Relaxed structures: Pnma Co2Si(100) on Ia-3 In2O3(100)

4 cells of Co2Si(100) on 1 of In2O3(100), with [02-1] along [001]; the film is strained by +2.8% and −1.9% in the plane and +0.0% along its normal. The learned potential PET-MAD placed the film on the substrate, for up to three pairs of terminations. DFT then relaxed up to 6 Å on each side of the interface, with the rest of the substrate held and the rest of the film rigid, and the same atoms of each slab alone.

The interface (80 Co, 64 In, 96 O and 40 Si atoms), relaxed in r2SCAN+rVV10:
280
Lattice="10.1503 0 0 0 10.1503 0 0 0 48" pbc="T T F"
O 9.063 6.175 7.372
In 9.81 7.582 8.58
In 8.007 5.124 8.789
In 4.911 7.549 8.898
O 1.586 8.314 9.024
In 2.464 0.05 9.113
O 6.762 7.004 9.132
O 3.758 1.6 9.477
O 9.254 3.575 9.587
O 6.848 0.972 9.671
O 3.711 6.112 9.678
O 8.887 9.05 9.668
O 6.502 4.15 9.861
O 4.014 9.008 9.979
O 1.096 1.173 10.122
O 9.12 6.37 10.251
In 7.719 2.528 10.698
In 5.231 0.528 10.813
In 2.558 7.486 10.926
In 2.567 2.405 11.043
In 5.186 5.231 11.011
In 7.685 7.775 10.975
In 10.044 4.728 11.123
In 10.078 9.917 11.097
O 3.969 3.799 11.915
O 1.167 6.225 11.934
O 6.163 8.992 11.893
O 9.011 1.278 11.986
O 6.661 6.248 12.231
O 1.588 8.976 12.178
O 3.58 1.018 12.293
O 1.238 3.496 12.286
O 6.303 1.668 12.354
O 8.538 3.937 12.357
O 3.912 6.586 12.379
O 8.939 8.676 12.511
In 7.537 0.091 13.156
In 2.576 5.068 13.165
In 4.767 2.494 13.514
In 9.784 2.545 13.512
In 0.34 7.61 13.494
In 5.429 7.638 13.462
In 7.593 5.089 13.829
In 2.547 10.12 13.819
O 1.201 1.568 14.592
O 6.276 3.507 14.592
O 8.949 6.643 14.592
O 3.874 8.582 14.592
O 8.582 1.111 14.682
O 3.507 3.964 14.682
O 1.568 6.186 14.682
O 6.643 9.04 14.682
O 3.964 1.201 15.049
O 9.04 3.874 15.049
O 6.186 6.276 15.049
O 1.111 8.949 15.049
In 0 0.34 16.019
In 2.538 2.538 16.019
In 7.613 2.538 16.019
In 5.075 4.735 16.019
In 0 5.415 16.019
In 2.538 7.613 16.019
In 7.613 7.613 16.019
In 5.075 9.81 16.019
O 6.186 1.201 16.989
O 1.111 3.874 16.989
O 3.964 6.276 16.989
O 9.04 8.949 16.989
O 1.568 1.111 17.356
O 8.949 1.568 17.446
O 3.874 3.507 17.446
O 6.643 3.964 17.356
O 8.582 6.186 17.356
O 1.201 6.643 17.446
O 6.276 8.582 17.446
O 3.507 9.04 17.356
In 7.613 0 18.216
In 2.538 5.075 18.216
In 0.34 2.538 18.557
In 5.415 2.538 18.557
In 4.735 7.613 18.557
In 9.81 7.613 18.557
In 2.538 0 18.897
In 7.613 5.075 18.897
O 3.874 1.568 19.667
O 8.949 3.507 19.667
O 6.276 6.643 19.667
O 1.201 8.582 19.667
O 6.643 1.111 19.758
O 1.568 3.964 19.758
O 3.507 6.186 19.758
O 8.582 9.04 19.758
O 1.111 1.201 20.125
O 6.186 3.874 20.125
O 9.04 6.276 20.125
O 3.964 8.949 20.125
In 5.075 0.34 21.094
In 2.538 2.538 21.094
In 7.613 2.538 21.094
In 0 4.735 21.094
In 5.075 5.415 21.094
In 2.538 7.613 21.094
In 7.613 7.613 21.094
In 0 9.81 21.094
O 9.04 1.201 22.064
O 3.964 3.874 22.064
O 1.111 6.276 22.064
O 6.186 8.949 22.064
O 3.507 1.111 22.431
O 8.582 3.964 22.431
O 6.643 6.186 22.431
O 1.568 9.04 22.431
O 6.276 1.568 22.521
O 1.201 3.507 22.521
O 3.874 6.643 22.521
O 8.949 8.582 22.521
In 7.606 0.004 23.309
In 2.56 5.076 23.266
In 9.81 2.525 23.636
In 4.773 2.587 23.62
In 0.346 7.635 23.621
In 5.391 7.592 23.615
In 2.504 0.021 23.94
In 7.584 5.026 23.987
O 1.647 6.272 24.736
O 3.833 8.553 24.718
O 8.584 1.122 24.834
O 1.186 1.576 24.781
O 6.317 3.484 24.82
O 3.572 4.031 24.803
O 8.921 6.606 24.799
O 6.567 8.995 24.847
O 3.987 1.198 25.065
O 9.08 3.878 25.238
O 1.087 8.993 25.16
O 6.152 6.243 25.257
In 0.157 5.42 25.98
In 2.615 2.524 26.075
In 7.556 7.584 26.128
In 4.979 9.832 26.059
In 10.147 0.28 26.229
In 7.644 2.497 26.229
In 2.521 7.714 26.22
In 5.077 4.729 26.326
O 1.384 4.039 27.01
O 8.775 8.99 26.957
O 6.341 0.89 27.095
O 4.14 3.147 27.313
O 0.918 6.852 27.309
O 3.924 6.278 27.421
O 3.506 9.212 27.417
O 1.708 1.103 27.543
O 9.085 1.61 27.598
O 6.782 3.948 27.592
O 6.498 7.731 28.129
In 7.539 9.765 28.436
In 0.538 2.783 28.464
In 2.158 5.622 28.455
In 5.263 2.066 28.583
Co 2.706 0.004 28.808
Co 4.96 7.036 28.982
Co 6.823 4.029 29.414
Co 9.075 1.238 29.565
O 2.784 3.811 29.573
Co 7.303 7.275 29.83
Co 4.778 9.756 29.938
Co 2.598 1.982 29.995
Co 9.906 4.706 30.019
Si 3.219 8.06 30.456
Si 0.793 0.417 30.555
Co 6.704 1.302 30.579
Si 5.771 5.607 30.586
Co 9.173 9.034 30.576
Si 8.353 3.04 30.674
Co 4.32 3.801 30.655
Co 1.5 6.516 30.727
Si 9.45 6.829 30.756
Si 1.984 4.35 31.059
Si 7.048 9.327 31.137
Co 0.426 2.619 31.25
Co 2.881 0.028 31.341
Si 4.582 1.679 31.254
Co 7.924 5.225 31.318
Co 5.371 7.782 31.312
Co 3.726 6.001 31.758
Co 1.177 8.57 31.829
Co 8.797 0.935 31.883
Co 6.31 3.456 31.862
Co 2.703 2.484 32.292
Co 0.131 5.06 32.311
Co 7.815 7.52 32.255
Co 5.257 10.027 32.312
Co 0.98 0.733 32.902
Co 8.617 3.274 32.93
Co 6.03 5.809 32.902
Co 3.495 8.304 32.875
Si 6.947 1.603 33.017
Si 4.398 4.141 32.996
Si 1.841 6.672 33.024
Si 9.455 9.198 32.985
Si 0.593 2.882 33.509
Si 3.105 0.304 33.579
Co 4.789 1.987 33.636
Co 2.245 4.537 33.622
Si 8.179 5.405 33.552
Si 5.644 7.925 33.571
Co 7.327 9.604 33.639
Co 9.845 7.069 33.652
Co 6.527 3.739 34.25
Co 3.973 6.262 34.227
Co 1.439 8.804 34.233
Co 9.071 1.2 34.264
Co 2.414 2.169 34.673
Co 10.028 4.696 34.683
Co 7.491 7.24 34.668
Co 4.954 9.773 34.682
Co 6.701 1.37 35.292
Co 4.163 3.908 35.292
Co 1.625 6.445 35.292
Co 9.238 8.983 35.292
Si 0.758 0.508 35.412
Si 8.37 3.046 35.412
Si 5.833 5.583 35.412
Si 3.295 8.121 35.412
Si 4.564 1.772 35.9
Si 2.026 4.309 35.9
Si 9.639 6.847 35.9
Si 7.101 9.384 35.9
Co 2.893 0.106 36.037
Co 0.355 2.643 36.037
Co 7.968 5.181 36.037
Co 5.43 7.718 36.037
Co 8.783 0.917 36.65
Co 6.245 3.455 36.65
Co 3.707 5.993 36.65
Co 1.17 8.53 36.65
Co 2.716 2.463 37.046
Co 0.179 5 37.046
Co 7.792 7.538 37.046
Co 5.254 10.075 37.046
Co 0.995 0.744 37.689
Si 6.942 1.614 37.746
Co 8.608 3.281 37.689
Si 4.404 4.151 37.746
Co 6.07 5.819 37.689
Si 1.867 6.689 37.746
Co 3.533 8.356 37.689
Si 9.48 9.226 37.746
Si 3.11 0.319 38.327
Co 4.801 2.01 38.346
Si 0.572 2.857 38.327
Co 2.263 4.548 38.346
Si 8.185 5.395 38.327
Co 9.876 7.085 38.346
Si 5.647 7.932 38.327
Co 7.338 9.623 38.346
Co 9.037 1.173 39.078
Co 6.5 3.711 39.078
Co 3.962 6.248 39.078
Co 1.424 8.786 39.078
Co 2.489 2.238 39.453
Co 10.102 4.775 39.453
Co 7.564 7.313 39.453
Co 5.027 9.85 39.453
Co 6.697 1.367 39.963
Co 4.16 3.905 39.963
Co 1.622 6.442 39.963
Co 9.235 8.98 39.963
Si 0.787 0.534 40.083
Si 8.399 3.072 40.083
Si 5.862 5.609 40.083
Si 3.324 8.147 40.083
Si 4.516 1.724 40.567
Si 1.978 4.262 40.567
Si 9.591 6.799 40.567
Si 7.053 9.337 40.567
Co 2.918 0.126 40.653
Co 0.38 2.664 40.653
Co 7.993 5.202 40.653
Co 5.455 7.739 40.653

The strained slab of Pnma Co2Si(100) alone (80 Co and 40 Si atoms), relaxed in r2SCAN+rVV10:
120
Lattice="10.1503 0 0 0 10.1503 0 0 0 24" pbc="T T F"
Co 8.818 0.946 6.496
Co 6.28 3.484 6.496
Co 3.742 6.021 6.496
Co 1.205 8.559 6.496
Co 2.355 2.097 6.781
Co 9.969 4.634 6.781
Co 7.43 7.173 6.781
Co 4.894 9.709 6.781
Si 0.736 0.477 7.346
Si 8.349 3.015 7.346
Si 5.811 5.553 7.346
Si 3.274 8.09 7.346
Si 4.467 1.67 7.531
Si 1.93 4.209 7.532
Si 9.542 6.746 7.531
Si 7.005 9.284 7.532
Co 6.675 1.341 7.602
Co 4.138 3.878 7.602
Co 1.599 6.416 7.602
Co 9.213 8.953 7.603
Co 2.84 0.043 8.086
Co 0.302 2.581 8.087
Co 7.915 5.119 8.086
Co 5.377 7.656 8.087
Co 8.761 0.89 8.761
Co 6.224 3.428 8.761
Co 3.686 5.965 8.761
Co 1.149 8.503 8.761
Co 2.698 2.439 9.073
Co 0.16 4.976 9.073
Co 7.773 7.514 9.073
Co 5.235 10.051 9.073
Co 0.956 0.698 9.721
Co 8.569 3.235 9.721
Co 6.032 5.773 9.721
Co 3.494 8.31 9.721
Si 6.898 1.564 9.891
Si 4.361 4.102 9.891
Si 1.823 6.639 9.891
Si 9.436 9.177 9.891
Si 3.11 0.314 10.319
Si 0.572 2.851 10.319
Si 8.185 5.389 10.319
Si 5.647 7.926 10.319
Co 4.755 1.958 10.48
Co 2.217 4.495 10.479
Co 9.83 7.033 10.48
Co 7.292 9.57 10.479
Co 9.053 1.183 11.101
Co 6.516 3.721 11.101
Co 3.978 6.258 11.101
Co 1.441 8.796 11.101
Co 2.387 2.128 11.493
Co 9.999 4.666 11.493
Co 7.462 7.203 11.493
Co 4.924 9.741 11.493
Co 6.679 1.342 12.132
Co 4.142 3.88 12.132
Co 1.604 6.417 12.132
Co 9.217 8.955 12.132
Si 0.737 0.48 12.252
Si 8.349 3.018 12.252
Si 5.812 5.556 12.252
Si 3.274 8.093 12.252
Si 4.542 1.744 12.74
Si 2.005 4.281 12.74
Si 9.618 6.819 12.74
Si 7.08 9.356 12.74
Co 2.872 0.078 12.877
Co 0.334 2.615 12.877
Co 7.947 5.153 12.877
Co 5.409 7.69 12.877
Co 8.761 0.889 13.49
Co 6.224 3.427 13.49
Co 3.686 5.965 13.49
Co 1.149 8.502 13.49
Co 2.695 2.435 13.886
Co 0.158 4.972 13.886
Co 7.77 7.51 13.886
Co 5.233 10.048 13.886
Co 0.974 0.716 14.529
Co 8.587 3.253 14.529
Co 6.049 5.791 14.529
Co 3.511 8.329 14.529
Si 6.921 1.586 14.586
Si 4.383 4.123 14.586
Si 1.846 6.661 14.586
Si 9.458 9.199 14.586
Si 3.088 0.291 15.167
Co 4.779 1.982 15.186
Si 0.551 2.829 15.167
Co 2.242 4.52 15.186
Si 8.164 5.367 15.167
Co 9.855 7.057 15.186
Si 5.626 7.904 15.167
Co 7.317 9.595 15.186
Co 9.016 1.145 15.918
Co 6.478 3.683 15.918
Co 3.941 6.221 15.918
Co 1.403 8.758 15.918
Co 2.468 2.21 16.293
Co 10.081 4.747 16.293
Co 7.543 7.285 16.293
Co 5.006 9.822 16.293
Co 6.676 1.339 16.803
Co 4.138 3.877 16.803
Co 1.601 6.414 16.803
Co 9.214 8.952 16.803
Si 0.765 0.506 16.923
Si 8.378 3.044 16.923
Si 5.841 5.581 16.923
Si 3.303 8.119 16.923
Si 4.495 1.696 17.407
Si 1.957 4.234 17.407
Si 9.57 6.771 17.407
Si 7.032 9.309 17.407
Co 2.896 0.099 17.493
Co 0.359 2.636 17.493
Co 7.971 5.174 17.493
Co 5.434 7.711 17.493

The interface (80 Co, 64 In, 96 O and 40 Si atoms), relaxed in r2SCAN+rVV10:
280
Lattice="10.1503 0 0 0 10.1503 0 0 0 48" pbc="T T F"
O 9.063 6.175 7.253
In 9.81 7.582 8.462
In 8.007 5.124 8.671
In 4.911 7.549 8.78
O 1.586 8.314 8.905
In 2.464 0.05 8.994
O 6.762 7.004 9.014
O 3.758 1.6 9.358
O 9.254 3.575 9.468
O 8.887 9.05 9.55
O 6.848 0.972 9.552
O 3.711 6.112 9.559
O 6.502 4.15 9.742
O 4.014 9.008 9.86
O 1.096 1.173 10.003
O 9.12 6.37 10.132
In 7.719 2.528 10.579
In 5.231 0.528 10.694
In 2.558 7.486 10.807
In 2.567 2.405 10.924
In 5.186 5.231 10.892
In 7.685 7.775 10.856
In 10.044 4.728 11.004
In 10.078 9.917 10.978
O 3.969 3.799 11.796
O 1.167 6.225 11.815
O 6.163 8.992 11.774
O 9.011 1.278 11.867
O 6.661 6.248 12.112
O 1.588 8.976 12.059
O 3.58 1.018 12.175
O 6.303 1.668 12.235
O 1.238 3.496 12.167
O 8.538 3.937 12.238
O 3.912 6.586 12.26
O 8.939 8.676 12.392
In 7.537 0.091 13.037
In 2.576 5.068 13.046
In 5.429 7.638 13.344
In 4.767 2.494 13.395
In 9.784 2.545 13.393
In 0.34 7.61 13.375
In 7.593 5.089 13.711
In 2.547 10.12 13.7
O 1.201 1.568 14.473
O 6.276 3.507 14.473
O 8.949 6.643 14.473
O 3.874 8.582 14.473
O 8.582 1.111 14.564
O 3.507 3.964 14.564
O 1.568 6.186 14.564
O 6.643 9.04 14.564
O 3.964 1.201 14.931
O 9.04 3.874 14.931
O 6.186 6.276 14.931
O 1.111 8.949 14.931
In 0 0.34 15.9
In 2.538 2.538 15.9
In 7.613 2.538 15.9
In 5.075 4.735 15.9
In 0 5.415 15.9
In 2.538 7.613 15.9
In 7.613 7.613 15.9
In 5.075 9.81 15.9
O 6.186 1.201 16.87
O 1.111 3.874 16.87
O 3.964 6.276 16.87
O 9.04 8.949 16.87
O 1.568 1.111 17.237
O 6.643 3.964 17.237
O 8.582 6.186 17.237
O 3.507 9.04 17.237
O 8.949 1.568 17.327
O 3.874 3.507 17.327
O 1.201 6.643 17.327
O 6.276 8.582 17.327
In 7.613 0 18.098
In 2.538 5.075 18.098
In 0.34 2.538 18.438
In 5.415 2.538 18.438
In 4.735 7.613 18.438
In 9.81 7.613 18.438
In 2.538 0 18.778
In 7.613 5.075 18.778
O 3.874 1.568 19.549
O 8.949 3.507 19.549
O 6.276 6.643 19.549
O 1.201 8.582 19.549
O 6.643 1.111 19.639
O 1.568 3.964 19.639
O 3.507 6.186 19.639
O 8.582 9.04 19.639
O 1.111 1.201 20.006
O 6.186 3.874 20.006
O 9.04 6.276 20.006
O 3.964 8.949 20.006
In 5.075 0.34 20.975
In 2.538 2.538 20.975
In 7.613 2.538 20.975
In 0 4.735 20.975
In 5.075 5.415 20.975
In 2.538 7.613 20.975
In 7.613 7.613 20.975
In 0 9.81 20.975
O 9.04 1.201 21.945
O 3.964 3.874 21.945
O 1.111 6.276 21.945
O 6.186 8.949 21.945
O 3.507 1.111 22.312
O 8.582 3.964 22.312
O 6.643 6.186 22.312
O 1.568 9.04 22.312
O 6.276 1.568 22.402
O 1.201 3.507 22.402
O 3.874 6.643 22.402
O 8.949 8.582 22.402
In 2.518 5.087 23.135
In 7.606 0.01 23.153
In 4.713 2.501 23.493
In 9.84 2.548 23.508
In 0.352 7.618 23.519
In 5.387 7.661 23.503
In 7.685 5.148 23.848
In 2.575 10.089 23.849
O 1.211 1.517 24.63
O 6.274 3.583 24.611
O 3.431 3.882 24.577
O 8.614 1.149 24.705
O 1.574 6.218 24.699
O 3.831 8.519 24.708
O 6.564 9.12 24.656
O 8.976 6.711 24.84
O 6.279 6.339 25.037
O 3.964 1.104 25.084
O 9.07 3.944 25.11
O 1.113 8.914 25.075
In 4.948 4.9 25.729
In 7.531 2.508 25.895
In 0.005 0.262 25.991
In 2.588 2.409 26.028
In 7.57 7.826 26.01
In 0.137 5.457 26.05
In 2.45 7.659 26.233
In 4.951 9.667 26.211
O 3.88 6.243 26.819
O 6.163 1.177 26.903
O 1.344 3.906 26.899
O 4.177 3.464 27.02
O 8.858 9.192 26.977
O 6.242 8.512 27.448
O 1.169 1.109 27.513
O 1.129 6.551 27.63
O 3.334 9.078 27.578
O 8.449 2.304 27.712
In 2.797 5.022 28.09
In 0.205 2.862 28.297
O 6.7 4.406 28.306
In 7.444 10.094 28.271
In 5.313 2.498 28.401
O 2.993 2.878 29.075
Co 7.995 3.443 29.334
Co 3.275 8.6 29.331
Co 0.737 0.525 29.412
Co 5.919 5.636 29.419
Co 1.413 6.554 29.744
Si 9.908 4.963 30.21
Si 7.349 7.41 30.198
Co 8.966 9.083 30.193
Co 6.54 1.431 30.256
Si 2.17 2.106 30.266
Co 3.971 4.094 30.271
Si 4.864 10.014 30.259
Si 3.604 6.286 30.401
Si 1.026 8.639 30.478
Si 8.729 1.12 30.605
Co 0.112 2.775 30.81
Si 6.078 3.583 30.835
Co 5.196 7.802 30.835
Co 2.685 0.099 30.928
Co 7.756 5.268 30.895
Co 9.465 6.973 31.333
Co 4.374 1.893 31.448
Co 1.814 4.506 31.384
Co 6.863 9.452 31.417
Co 2.786 7.905 31.736
Co 0.329 0.33 31.808
Co 7.947 2.885 31.824
Co 5.348 5.486 31.8
Co 2.041 2.098 32.483
Co 9.654 4.635 32.474
Si 1.168 6.322 32.51
Co 7.101 7.174 32.484
Si 8.788 8.838 32.528
Co 4.561 9.688 32.512
Si 6.237 1.202 32.581
Si 3.681 3.782 32.564
Si 10.04 2.479 33.073
Si 7.501 5.025 33.106
Si 4.95 7.552 33.072
Si 2.427 10.095 33.135
Co 8.388 0.818 33.174
Co 5.832 3.363 33.187
Co 3.294 5.905 33.192
Co 0.771 8.442 33.168
Co 4.093 1.624 33.803
Co 1.562 4.16 33.785
Co 9.179 6.705 33.77
Co 6.638 9.233 33.793
Co 0.589 0.658 34.225
Co 8.217 3.193 34.228
Co 5.663 5.729 34.226
Co 3.129 8.254 34.215
Co 6.463 1.45 34.828
Co 3.921 3.981 34.83
Co 1.38 6.521 34.812
Co 8.997 9.054 34.817
Si 2.258 2.32 34.957
Si 9.87 4.858 34.957
Si 7.333 7.395 34.957
Si 4.795 9.933 34.957
Si 8.601 1.05 35.459
Si 6.063 3.588 35.459
Si 3.526 6.125 35.459
Si 0.988 8.663 35.459
Co 2.665 0.183 35.581
Co 0.127 2.721 35.581
Co 7.74 5.258 35.581
Co 5.202 7.796 35.581
Co 4.388 1.909 36.179
Co 1.85 4.447 36.179
Co 9.463 6.984 36.179
Co 6.925 9.522 36.179
Co 0.308 0.368 36.604
Co 7.921 2.906 36.604
Co 5.383 5.443 36.604
Co 2.845 7.981 36.604
Co 2.031 2.09 37.241
Co 9.643 4.628 37.241
Co 7.106 7.165 37.241
Co 4.568 9.703 37.241
Si 6.237 1.22 37.278
Si 3.7 3.758 37.278
Si 1.162 6.295 37.278
Si 8.775 8.833 37.278
Co 8.363 0.809 37.907
Si 10.031 2.477 37.854
Co 5.826 3.347 37.907
Si 7.493 5.015 37.854
Co 3.288 5.884 37.907
Si 4.956 7.552 37.854
Co 0.75 8.422 37.907
Si 2.418 10.09 37.854
Co 4.096 1.619 38.553
Co 1.559 4.157 38.553
Co 9.172 6.695 38.553
Co 6.634 9.232 38.553
Co 0.526 0.585 39.038
Co 8.139 3.123 39.038
Co 5.601 5.66 39.038
Co 3.064 8.198 39.038
Co 6.462 1.446 39.513
Co 3.925 3.983 39.513
Co 1.387 6.521 39.513
Co 9 9.059 39.513
Si 2.297 2.355 39.87
Si 9.91 4.893 39.87
Si 7.372 7.43 39.87
Si 4.835 9.968 39.87
Co 2.654 0.175 40.179
Si 8.617 1.063 40.207
Co 0.116 2.712 40.179
Si 6.08 3.6 40.207
Co 7.729 5.25 40.179
Si 3.542 6.138 40.207
Co 5.191 7.787 40.179
Si 1.005 8.676 40.207
Co 4.436 1.956 40.775
Co 1.898 4.493 40.775
Co 9.511 7.031 40.775
Co 6.974 9.569 40.775

The strained slab of Pnma Co2Si(100) alone (80 Co and 40 Si atoms), relaxed in r2SCAN+rVV10:
120
Lattice="10.1503 0 0 0 10.1503 0 0 0 25.6" pbc="T T F"
Co 0.686 0.738 7.211
Co 8.299 3.275 7.211
Co 5.761 5.814 7.21
Co 3.224 8.351 7.21
Co 6.495 1.473 7.82
Si 2.302 2.355 7.777
Co 3.958 4.01 7.821
Si 9.915 4.892 7.777
Co 1.42 6.547 7.821
Si 7.378 7.43 7.777
Co 9.034 9.085 7.82
Si 4.84 9.967 7.777
Si 8.668 1.108 8.089
Si 6.132 3.646 8.088
Si 3.594 6.183 8.088
Si 1.057 8.721 8.088
Co 2.67 0.185 8.513
Co 0.133 2.722 8.513
Co 7.745 5.26 8.513
Co 5.208 7.798 8.513
Co 4.337 1.852 8.953
Co 1.8 4.39 8.953
Co 9.413 6.927 8.953
Co 6.875 9.465 8.953
Co 0.315 0.367 9.44
Co 7.928 2.905 9.44
Co 5.39 5.442 9.44
Co 2.853 7.98 9.44
Si 6.251 1.228 10.122
Co 2.04 2.092 10.084
Si 3.713 3.765 10.122
Co 9.653 4.63 10.084
Si 1.176 6.303 10.122
Co 7.116 7.168 10.084
Si 8.789 8.841 10.122
Co 4.578 9.705 10.084
Si 10.056 2.495 10.727
Si 7.519 5.033 10.726
Si 4.981 7.57 10.726
Si 2.444 10.108 10.726
Co 8.396 0.835 10.767
Co 5.858 3.373 10.767
Co 3.321 5.91 10.767
Co 0.783 8.448 10.767
Co 4.123 1.639 11.369
Co 1.585 4.176 11.369
Co 9.198 6.714 11.369
Co 6.661 9.251 11.369
Co 0.609 0.66 11.835
Co 8.222 3.197 11.835
Co 5.684 5.735 11.835
Co 3.147 8.273 11.835
Co 6.477 1.455 12.408
Co 3.94 3.992 12.408
Co 1.402 6.53 12.408
Co 9.015 9.067 12.408
Si 2.278 2.332 12.552
Si 9.891 4.87 12.552
Si 7.353 7.407 12.552
Si 4.816 9.945 12.552
Si 8.621 1.062 13.055
Si 6.083 3.599 13.055
Si 3.546 6.137 13.055
Si 1.008 8.675 13.055
Co 2.685 0.195 13.176
Co 0.147 2.732 13.176
Co 7.76 5.27 13.176
Co 5.223 7.807 13.176
Co 4.408 1.921 13.774
Co 1.871 4.459 13.774
Co 9.483 6.996 13.774
Co 6.946 9.534 13.774
Co 0.328 0.38 14.2
Co 7.941 2.917 14.2
Co 5.403 5.455 14.2
Co 2.866 7.993 14.2
Co 2.051 2.102 14.836
Co 9.664 4.639 14.836
Co 7.126 7.177 14.836
Co 4.589 9.714 14.836
Si 6.257 1.232 14.873
Si 3.72 3.77 14.873
Si 1.182 6.307 14.873
Si 8.795 8.845 14.873
Si 10.051 2.489 15.449
Si 7.514 5.026 15.449
Si 4.976 7.564 15.449
Si 2.438 10.102 15.449
Co 8.383 0.821 15.503
Co 5.846 3.359 15.503
Co 3.308 5.896 15.503
Co 0.771 8.434 15.503
Co 4.117 1.631 16.149
Co 1.579 4.169 16.149
Co 9.192 6.706 16.149
Co 6.654 9.244 16.149
Co 0.546 0.597 16.633
Co 8.159 3.134 16.633
Co 5.621 5.672 16.633
Co 3.084 8.21 16.633
Co 6.482 1.458 17.109
Co 3.945 3.995 17.109
Co 1.407 6.533 17.109
Co 9.02 9.07 17.109
Si 2.317 2.367 17.465
Si 9.93 4.904 17.465
Si 7.393 7.442 17.465
Si 4.855 9.98 17.465
Co 2.674 0.186 17.775
Si 8.638 1.075 17.803
Co 0.137 2.724 17.775
Si 6.1 3.612 17.803
Co 7.749 5.262 17.775
Si 3.563 6.15 17.803
Co 5.212 7.799 17.775
Si 1.025 8.687 17.803
Co 4.456 1.968 18.37
Co 1.919 4.505 18.37
Co 9.531 7.043 18.37
Co 6.994 9.58 18.37
